Relaxed structures from a DFT study of randomly placed interstitial B atoms in Ru (P63/mmc); 6.2 per 100 lattice sites

They can include metastable forms, forms that only their symmetry keeps from distorting, and reference structures, such as a clean host or a free molecule. Many lattices were held, and may come from another functional. Learned potentials proposed many of the starting structures, and made any amorphous part.

A periodic cell (12 B and 192 Ru atoms), relaxed in PBEsol with the lattice free:
204
Lattice="5.4436 -9.413 -8.5912 10.8866 0.0044 8.586 -5.4552 -9.4244 8.5962" pbc="T T T"
Ru 5.401 -10.996 -5.415
Ru 4.038 -8.656 -5.379
Ru 6.643 -8.722 -5.339
Ru 5.43 -12.48 -3.334
Ru 4.051 -10.258 -3.26
Ru 2.583 -7.88 -3.315
Ru 8.104 -7.92 -3.316
Ru 4.036 -5.336 -3.272
Ru 2.703 -12.54 -3.22
Ru 6.789 -10.23 -3.188
Ru 9.548 -10.234 -3.23
Ru 5.515 -7.929 -3.229
B 4.05 -7.028 -2.179
B 5.428 -14.125 -2.149
Ru 2.696 -15.695 -1.136
Ru 1.346 -13.328 -1.124
Ru 5.388 -11.078 -1.141
Ru 2.683 -11.027 -1.091
Ru 8.217 -11.029 -1.111
Ru 10.901 -10.973 -1.129
Ru 3.888 -8.719 -1.083
Ru 6.927 -8.624 -1.109
Ru 12.29 -8.626 -1.074
Ru 4.064 -3.872 -1.059
Ru 3.967 -13.283 -1.018
Ru 6.9 -13.299 -1.027
Ru 9.535 -8.718 -1.021
Ru 1.296 -8.629 -1.047
Ru 8.051 -6.34 -0.954
Ru 2.623 -6.244 -0.974
Ru 5.479 -6.191 -1.003
Ru 1.447 -3.865 -1
B 5.431 -9.373 0.009
Ru 2.835 -17.218 0.935
Ru -0.137 -17.313 0.988
Ru 4.084 -14.937 1.007
Ru 1.344 -14.811 0.99
Ru 10.908 -12.455 1.006
Ru 6.847 -10.357 1.034
Ru 1.331 -10.197 1.048
Ru 14.958 -10.194 1.05
Ru 1.26 -0.87 0.991
Ru 6.826 -14.923 1.067
Ru -0.006 -12.552 1.061
Ru 5.462 -12.573 1.073
Ru 8.185 -12.583 1.085
Ru 2.659 -12.54 1.085
Ru 3.989 -10.271 1.148
Ru 9.615 -10.277 1.054
Ru 12.24 -10.205 1.061
Ru -0.03 -7.873 1.119
Ru 13.611 -7.857 1.065
Ru 2.66 -7.841 1.116
Ru 10.915 -7.834 1.073
Ru 8.165 -7.723 1.136
Ru 1.342 -5.481 1.135
Ru 4.074 -5.468 1.113
Ru 9.532 -5.5 1.103
Ru -0.021 -3.131 1.08
Ru 2.721 -3.138 1.102
Ru 5.423 -3.117 1.119
Ru 5.381 -7.711 1.157
Ru 6.774 -5.471 1.18
B 1.35 -16.475 2.119
B 2.743 -0.021 2.135
B 8.168 -9.417 2.223
Ru 5.464 -15.7 3.144
Ru 4.085 -13.434 3.078
Ru -0.135 -15.672 3.225
Ru 8.162 -15.713 3.226
Ru 2.821 -15.623 3.241
Ru 6.852 -13.352 3.207
Ru -1.373 -13.312 3.176
Ru 1.303 -13.317 3.198
Ru -0.014 -10.972 3.215
Ru 13.592 -10.987 3.196
Ru 2.59 -10.917 3.187
Ru 5.545 -10.937 3.2
Ru -1.377 -8.638 3.221
Ru 1.323 -8.633 3.226
Ru 4.058 -8.593 3.238
Ru 12.218 -8.646 3.171
Ru -0.018 -6.289 3.207
Ru 2.718 -6.282 3.201
Ru 10.877 -6.286 3.209
Ru 13.614 -6.273 3.16
Ru 8.156 -6.24 3.239
Ru -1.389 -3.933 3.193
Ru 1.37 -3.922 3.207
Ru 4.071 -3.913 3.236
Ru 5.464 -1.58 3.232
Ru 4.219 -18.031 3.262
Ru 9.444 -13.311 3.314
Ru 12.331 -13.286 3.274
Ru 8.168 -11.108 3.343
Ru 10.915 -10.975 3.254
Ru 6.675 -8.577 3.326
Ru 9.638 -8.575 3.295
Ru 5.428 -6.259 3.292
Ru 9.529 -4.021 3.28
Ru 6.766 -3.922 3.255
Ru 2.705 -1.675 3.286
B 4.105 -11.797 4.279
Ru 5.579 -17.276 5.333
Ru 1.258 -14.905 5.291
Ru 4.253 -14.832 5.271
Ru -0.054 -12.536 5.346
Ru -0.013 -7.861 5.34
Ru -1.465 -5.551 5.293
Ru 1.446 -5.546 5.298
Ru 12.305 -5.525 5.278
Ru 10.9 -3.018 5.318
Ru 8.177 -17.265 5.371
Ru 6.849 -14.899 5.365
Ru 9.526 -14.924 5.389
Ru 12.244 -14.922 5.363
Ru 5.589 -12.58 5.445
Ru -2.718 -12.532 5.361
Ru 2.572 -12.473 5.384
Ru 10.888 -12.548 5.382
Ru -1.377 -10.2 5.357
Ru 1.325 -10.159 5.378
Ru 6.821 -10.181 5.42
Ru 9.532 -10.202 5.403
Ru 12.236 -10.195 5.372
Ru 4.072 -10.109 5.432
Ru 10.885 -7.862 5.401
Ru -2.729 -7.846 5.358
Ru 2.71 -7.844 5.368
Ru 5.416 -7.83 5.418
Ru 8.142 -7.839 5.399
Ru 9.419 -5.577 5.362
Ru 4.066 -5.496 5.384
Ru 6.805 -5.485 5.395
Ru 2.749 -3.168 5.389
Ru 5.44 -3.147 5.386
Ru 8.133 -3.135 5.37
Ru 6.799 -0.764 5.401
Ru 8.171 -12.572 5.457
B 4.087 -16.472 6.443
B 2.754 -14.138 6.47
B 10.884 -4.701 6.45
Ru -1.334 -8.636 7.445
Ru 9.496 -18.061 7.472
Ru 8.169 -15.696 7.516
Ru 10.875 -15.691 7.488
Ru 6.842 -13.363 7.548
Ru 9.536 -13.337 7.52
Ru -2.735 -11.003 7.499
Ru 0.004 -10.997 7.471
Ru 5.476 -10.97 7.53
Ru 8.178 -10.975 7.535
Ru 10.869 -10.987 7.517
Ru 2.702 -10.938 7.537
Ru -4.09 -8.643 7.487
Ru 1.353 -8.632 7.501
Ru 4.082 -8.599 7.515
Ru 6.806 -8.623 7.529
Ru 9.509 -8.633 7.523
Ru 0.013 -6.402 7.549
Ru 2.722 -6.309 7.492
Ru 5.447 -6.282 7.52
Ru 8.139 -6.306 7.505
Ru 4.08 -3.936 7.506
Ru 6.818 -3.919 7.503
Ru 8.162 -1.572 7.495
Ru 10.861 -1.542 7.475
Ru 5.568 -15.65 7.597
Ru 1.217 -13.331 7.578
Ru 4.193 -13.252 7.601
Ru 10.878 -6.381 7.605
Ru 9.419 -3.865 7.57
Ru 9.501 -14.891 9.637
Ru 2.6 -12.594 9.631
Ru -1.272 -10.253 9.577
Ru 4.083 -10.096 9.601
Ru 3.99 -5.575 9.599
Ru 6.9 -5.547 9.609
Ru 6.817 -14.898 9.712
Ru 5.576 -12.576 9.664
Ru 8.176 -12.544 9.668
Ru 1.332 -10.203 9.653
Ru 6.838 -10.177 9.65
Ru 9.514 -10.198 9.665
Ru 0.032 -7.874 9.664
Ru 2.734 -7.853 9.668
Ru 5.445 -7.872 9.656
Ru 8.162 -7.85 9.671
Ru 9.5 -5.508 9.673
Ru 8.161 -3.125 9.675
B 5.433 -4.723 10.734
B 4.069 -11.766 10.752
Ru 6.836 -13.333 11.816
Ru 8.152 -10.971 11.807
Ru 5.545 -10.893 11.84
Ru 1.389 -8.651 11.773
Ru 4.097 -8.611 11.819
Ru 6.808 -8.635 11.804
Ru 8.165 -6.301 11.781
Ru 2.61 -10.939 11.883
Ru 5.447 -6.4 11.879
Ru 4.073 -10.193 13.956
Ru 6.797 -10.187 13.985
Ru 5.443 -7.871 13.99

A periodic cell (12 B and 192 Ru atoms), relaxed in PBEsol with the lattice free:
204
Lattice="-8.1628 9.4284 -4.3056 -2.7171 4.7066 12.8931 10.8715 9.4174 -0.0008" pbc="T T T"
Ru 0.074 15.66 -3.302
Ru -6.819 8.66 -3.177
Ru -5.472 11.018 -3.187
Ru -2.737 11.021 -3.206
Ru -1.375 13.331 -3.241
Ru -4.08 13.352 -3.228
Ru 2.684 15.72 -3.197
Ru 1.364 18.073 -3.234
B -1.376 16.482 -2.146
Ru 1.371 5.497 -1.061
Ru 2.724 7.832 -1.052
Ru -5.45 7.874 -1.08
Ru -2.715 7.947 -1.072
Ru 4.072 10.074 -1.119
Ru -6.807 10.219 -1.085
Ru -4.108 10.221 -1.092
Ru -1.36 10.234 -1.065
Ru 1.327 10.208 -1.063
Ru 6.796 10.183 -1.081
Ru -5.437 12.575 -1.088
Ru -2.729 12.574 -1.088
Ru -0.012 12.584 -1.078
Ru 5.491 12.608 -1.132
Ru 2.606 12.659 -1.103
Ru 1.348 14.912 -1.071
Ru 4.05 14.961 -1.093
Ru 2.704 17.278 -1.081
Ru -4.211 5.572 -1.013
Ru -1.235 5.555 -0.997
Ru 0 7.847 -1.013
Ru 8.163 12.414 -0.993
Ru -1.377 14.805 -1.027
Ru 0.085 17.333 -1.022
B 4.071 11.769 -0.003
Ru -1.244 3.862 1.029
Ru 5.337 6.208 1.011
Ru -2.725 6.403 1.015
Ru -6.804 8.642 1.045
Ru -4.079 8.639 1.023
Ru 6.787 8.72 1.016
Ru -8.142 11.006 0.996
Ru -5.455 10.997 1.035
Ru -2.748 11.002 1.001
Ru -6.811 13.373 1.01
Ru -4.081 13.358 1.046
Ru -0.005 15.679 1.045
Ru 0.011 1.572 1.073
Ru 1.374 3.922 1.079
Ru 0.041 6.269 1.074
Ru 2.726 6.263 1.074
Ru -1.374 8.648 1.058
Ru 1.364 8.635 1.072
Ru 4.052 8.599 1.073
Ru 2.613 10.938 1.093
Ru 8.143 10.921 1.1
Ru 0.002 11.007 1.056
Ru -1.348 13.341 1.059
Ru 6.691 13.292 1.053
Ru 1.322 13.365 1.083
Ru 4.06 13.462 1.138
Ru -2.734 15.697 1.07
Ru 2.704 15.695 1.062
Ru 5.37 15.73 1.088
Ru -1.373 18.055 1.069
Ru 1.377 18.056 1.066
Ru 5.517 10.929 1.154
B -2.714 4.718 2.143
Ru -4.048 10.085 3.108
Ru -6.837 10.206 3.143
Ru -1.43 10.253 3.127
Ru -8.189 12.579 3.081
Ru -5.558 12.642 3.113
Ru -2.611 12.59 3.113
Ru -0.016 17.163 3.124
Ru 1.431 19.67 3.066
Ru 0.031 3.133 3.218
Ru 1.368 5.498 3.217
Ru 4.061 5.474 3.233
Ru 0.002 7.736 3.163
Ru 2.743 7.835 3.216
Ru -5.414 7.851 3.166
Ru -2.745 7.857 3.208
Ru 4.063 10.181 3.239
Ru 9.518 10.194 3.217
Ru 1.463 10.268 3.209
Ru 5.408 12.542 3.245
Ru -0.001 12.59 3.207
Ru 2.721 12.565 3.233
Ru -1.361 14.91 3.206
Ru 1.339 14.911 3.213
Ru 4.065 14.927 3.237
Ru -4.081 14.953 3.178
Ru 2.724 17.236 3.16
Ru -2.741 17.272 3.188
Ru -4.187 5.539 3.276
Ru -1.245 5.525 3.277
Ru 5.335 7.889 3.296
Ru 6.815 10.194 3.275
Ru 8.158 12.435 3.265
B -4.103 11.782 4.23
B 0.002 9.41 4.292
B -0.012 18.878 4.255
Ru -8.253 11.105 5.207
Ru -7.003 13.45 5.213
Ru 4.108 17.964 5.228
Ru -1.374 3.925 5.346
Ru -5.457 10.828 5.347
Ru 5.407 10.986 5.343
Ru 1.374 13.334 5.347
Ru 6.78 13.291 5.333
Ru -9.576 13.362 5.344
Ru 2.723 15.675 5.306
Ru -5.434 15.793 5.303
Ru -2.731 15.751 5.312
Ru -2.71 6.268 5.355
Ru 0.015 6.27 5.392
Ru 2.733 6.287 5.36
Ru -4.073 8.6 5.377
Ru -1.459 8.575 5.391
Ru 1.456 8.572 5.433
Ru 4.062 8.635 5.401
Ru -2.667 10.965 5.443
Ru 2.747 11.001 5.386
Ru 8.144 10.978 5.375
Ru 0 11.108 5.389
Ru -1.33 13.342 5.373
Ru 4.078 13.33 5.361
Ru -3.935 13.442 5.354
Ru -0.016 15.685 5.356
Ru 5.403 15.698 5.383
Ru 1.379 17.93 5.359
Ru -1.442 18.012 5.414
Ru -4.073 18.051 5.37
Ru -0.043 20.552 5.412
B -5.5 14.111 6.448
B -6.806 11.843 6.463
B 2.78 18.913 6.476
Ru 1.366 5.535 7.448
Ru 6.8 14.775 7.43
Ru 1.444 14.944 7.445
Ru -1.349 5.489 7.49
Ru -5.516 7.893 7.462
Ru -2.601 7.861 7.49
Ru 0.005 7.858 7.525
Ru 2.751 7.85 7.518
Ru -4.033 10.206 7.539
Ru 1.364 10.201 7.533
Ru 4.075 10.197 7.529
Ru 6.676 10.256 7.451
Ru 0.024 12.456 7.505
Ru 2.753 12.532 7.507
Ru 5.43 12.541 7.518
Ru -2.678 12.553 7.545
Ru 8.127 12.572 7.48
Ru 4.039 14.882 7.493
Ru -1.455 14.976 7.458
Ru -5.441 17.29 7.521
Ru -2.745 17.263 7.541
Ru -0.035 17.274 7.525
Ru -1.362 19.64 7.489
Ru -1.315 10.194 7.57
Ru -8.283 12.629 7.602
Ru -6.901 15.013 7.595
Ru -4.019 14.977 7.614
Ru 2.716 17.156 7.563
Ru 1.247 19.677 7.583
Ru -0.009 22.002 7.557
Ru -6.644 10.206 7.731
Ru -5.276 12.481 7.664
B -4.105 7.018 8.583
B 0.001 14.152 8.615
Ru -1.389 18.083 9.633
Ru -2.636 6.24 9.742
Ru -0.016 6.319 9.655
Ru 1.372 8.624 9.665
Ru -3.933 8.695 9.697
Ru -1.314 8.651 9.689
Ru -8.197 11.041 9.7
Ru -2.67 11.024 9.685
Ru 0.011 10.967 9.693
Ru 2.724 10.966 9.667
Ru 5.402 10.993 9.687
Ru 1.459 13.231 9.699
Ru 4.063 13.321 9.667
Ru 6.791 13.318 9.68
Ru -6.81 13.373 9.699
Ru -4.024 13.385 9.74
Ru 5.326 15.578 9.707
Ru -2.724 15.738 9.715
Ru 2.728 15.673 9.694
Ru -0.032 15.825 9.731
Ru 3.967 17.971 9.657
Ru 1.331 18.061 9.662
Ru -5.37 11.131 9.779
Ru -1.43 13.305 9.766
B -5.462 9.395 10.81
Ru -2.65 7.838 11.825
Ru 0.009 7.852 11.823
Ru 1.35 10.174 11.79
Ru 4.065 10.182 11.804
Ru 2.714 12.523 11.836
Ru 5.431 12.557 11.814
Ru 6.785 14.894 11.829
Ru -1.347 5.485 11.861

A periodic cell (12 B and 192 Ru atoms), relaxed in PBEsol with the lattice free:
204
Lattice="1.366 -2.3585 12.9069 -12.2285 -7.0553 -0.0032 6.8003 -11.7723 -4.2955" pbc="T T T"
Ru -4.136 -14.857 -3.312
Ru -1.343 -14.845 -3.344
Ru -5.433 -17.247 -3.21
Ru -2.702 -17.244 -3.21
Ru 1.344 -14.868 -3.236
Ru 5.443 -12.556 -3.205
Ru 0.025 -12.527 -3.246
Ru 2.728 -12.542 -3.217
Ru 4.077 -10.191 -3.177
Ru -2.727 -15.377 -1.299
Ru -0.096 -15.564 -1.197
Ru -2.724 -11.033 -1.158
Ru -1.156 -8.654 -1.172
Ru -4.105 -18.159 -1.133
Ru -5.453 -15.66 -1.117
Ru -6.772 -13.334 -1.09
Ru -4.097 -13.256 -1.099
Ru -1.334 -13.257 -1.092
Ru 1.368 -13.304 -1.101
Ru 4.095 -13.325 -1.081
Ru -8.146 -10.978 -1.082
Ru -5.464 -10.965 -1.101
Ru 0.049 -10.991 -1.106
Ru 2.747 -10.984 -1.075
Ru 5.443 -10.984 -1.082
Ru -6.821 -8.634 -1.079
Ru -4.185 -8.62 -1.107
Ru 1.411 -8.631 -1.082
Ru 4.114 -8.625 -1.074
Ru 0.105 -6.299 -1.066
Ru 2.767 -6.284 -1.08
Ru 1.378 -3.933 -1.069
Ru -2.41 -6.477 -0.843
B -3.824 -16.475 0.014
B -1.649 -16.47 0.008
B -2.674 -9.365 0.004
Ru -6.778 -14.888 1.031
Ru 2.736 -12.564 1.026
Ru -8.118 -12.544 1.022
Ru -5.444 -12.517 1.03
Ru 0.029 -12.522 1.032
Ru 1.382 -10.22 1.008
Ru -8.177 -7.867 1.036
Ru 0.027 -7.833 1.044
Ru 2.753 -7.844 1.042
Ru -2.693 -3.12 1.05
Ru -5.458 -17.291 1.106
Ru -4.116 -14.774 1.106
Ru -1.334 -14.77 1.121
Ru 1.378 -14.786 1.107
Ru -2.71 -12.533 1.066
Ru 5.456 -12.539 1.071
Ru -9.505 -10.201 1.073
Ru -6.801 -10.2 1.06
Ru -4.169 -10.221 1.137
Ru -1.24 -10.244 1.122
Ru 4.117 -10.202 1.061
Ru -10.855 -7.876 1.059
Ru -5.479 -7.851 1.052
Ru -6.822 -5.479 1.088
Ru -4.049 -5.497 1.089
Ru -1.317 -5.459 1.147
Ru 1.399 -5.484 1.065
Ru 0.017 -3.156 1.131
Ru -2.716 -17.628 1.27
Ru -2.748 -7.786 1.282
Ru 1.283 -8.694 3.093
Ru 2.82 -6.208 3.148
Ru -4.008 -3.831 3.141
Ru -2.73 -15.816 3.179
Ru -5.453 -15.691 3.218
Ru 0.013 -15.697 3.238
Ru 2.634 -15.572 3.21
Ru 6.771 -13.363 3.233
Ru -6.784 -13.336 3.226
Ru 4.093 -13.31 3.218
Ru -4.158 -13.242 3.186
Ru -1.27 -13.237 3.2
Ru 2.723 -11.086 3.15
Ru -8.145 -11.005 3.208
Ru -5.456 -10.997 3.247
Ru -2.708 -10.968 3.224
Ru 5.453 -10.998 3.244
Ru -9.518 -8.65 3.217
Ru -1.323 -8.658 3.22
Ru -6.831 -8.644 3.184
Ru 4.197 -8.586 3.154
Ru -8.157 -6.399 3.156
Ru -5.435 -6.397 3.153
Ru -0.041 -6.234 3.168
Ru -1.364 -3.905 3.241
Ru 1.383 -3.918 3.214
Ru 0.004 -1.572 3.225
Ru -4.134 -18.054 3.289
Ru 1.358 -13.313 3.264
Ru 0.012 -10.992 3.255
Ru -4.146 -8.664 3.261
Ru -2.673 -6.239 3.271
Ru -1.348 -18.086 3.36
B -2.718 -14.134 4.284
B 2.751 -9.43 4.309
B 1.394 -7.08 4.324
B -5.511 -4.698 4.256
Ru -4.092 -19.527 5.343
Ru -4.08 -10.263 5.348
Ru -5.578 -7.939 5.327
Ru -2.652 -7.928 5.306
Ru -1.287 -5.472 5.336
Ru 0.029 -3.146 5.333
Ru -2.737 -17.289 5.409
Ru -5.439 -17.244 5.402
Ru -4.161 -14.958 5.444
Ru -1.271 -14.952 5.439
Ru -6.76 -14.901 5.389
Ru 1.33 -14.863 5.395
Ru -8.118 -12.553 5.388
Ru -5.455 -12.56 5.387
Ru 2.739 -12.575 5.393
Ru 5.42 -12.551 5.381
Ru 0.025 -12.54 5.4
Ru -9.504 -10.226 5.378
Ru -6.795 -10.222 5.37
Ru -1.351 -10.211 5.386
Ru -10.925 -7.913 5.396
Ru -8.132 -7.931 5.385
Ru -3.969 -5.388 5.358
Ru 1.416 -5.398 5.442
Ru -2.693 -3.092 5.369
Ru -0.033 -17.237 5.451
Ru 4.103 -14.789 5.471
Ru -2.711 -12.458 5.452
Ru 1.288 -10.273 5.451
Ru 4.188 -10.244 5.469
Ru -0.089 -7.901 5.456
Ru 2.866 -7.79 5.525
Ru -6.904 -5.59 5.462
B -4.131 -7.065 6.465
Ru -2.532 -6.281 7.435
Ru -1.268 -3.905 7.417
Ru -1.381 -18.052 7.541
Ru -4.085 -18.031 7.535
Ru -2.716 -15.682 7.525
Ru 2.707 -15.668 7.548
Ru 0.021 -15.644 7.547
Ru -6.783 -13.354 7.545
Ru -4.089 -13.341 7.537
Ru -1.342 -13.339 7.533
Ru 1.375 -13.329 7.54
Ru -8.121 -11.011 7.501
Ru -5.447 -11.021 7.517
Ru 0.027 -11.011 7.543
Ru 2.747 -11.003 7.549
Ru -4.154 -8.807 7.479
Ru -9.52 -8.654 7.538
Ru -6.838 -8.68 7.546
Ru 1.393 -8.655 7.536
Ru 0.063 -6.285 7.532
Ru -5.432 -15.696 7.572
Ru 4.098 -13.321 7.583
Ru 6.712 -13.296 7.614
Ru -2.719 -10.977 7.564
Ru 5.463 -11.009 7.582
Ru -1.348 -8.672 7.562
Ru 4.131 -8.644 7.605
Ru 2.765 -6.261 7.591
Ru -5.578 -6.234 7.616
Ru 1.368 -3.922 7.559
B -2.732 -4.683 8.644
Ru -3.003 -7.718 9.46
Ru -1.353 -14.898 9.622
Ru -2.729 -12.568 9.647
Ru 0.04 -12.574 9.649
Ru -9.412 -10.269 9.622
Ru -1.261 -10.293 9.634
Ru -4.13 -10.2 9.641
Ru 1.423 -10.205 9.632
Ru 0.14 -7.877 9.638
Ru -0.072 -3.19 9.637
Ru -5.423 -17.262 9.669
Ru -6.76 -14.908 9.692
Ru -4.073 -14.89 9.659
Ru -8.117 -12.555 9.689
Ru -5.435 -12.556 9.672
Ru 2.754 -12.561 9.68
Ru -6.803 -10.223 9.686
Ru 4.117 -10.212 9.691
Ru -8.171 -7.867 9.692
Ru -5.521 -7.85 9.691
Ru 2.761 -7.861 9.685
Ru -1.235 -5.525 9.741
Ru 1.389 -5.531 9.682
Ru -4.24 -5.489 9.75
B -2.55 -9.142 10.77
B -1.514 -7.368 10.79
B 1.37 -2.383 10.786
Ru -8.135 -11.013 11.836
Ru -6.812 -8.631 11.833
Ru -9.422 -8.577 11.91
Ru -4.197 -8.612 11.884
Ru -5.456 -6.284 11.856
Ru 0.081 -6.328 11.901
Ru -2.799 -6.197 11.892
Ru 1.366 -4.068 11.91
Ru -1.358 -3.914 11.874
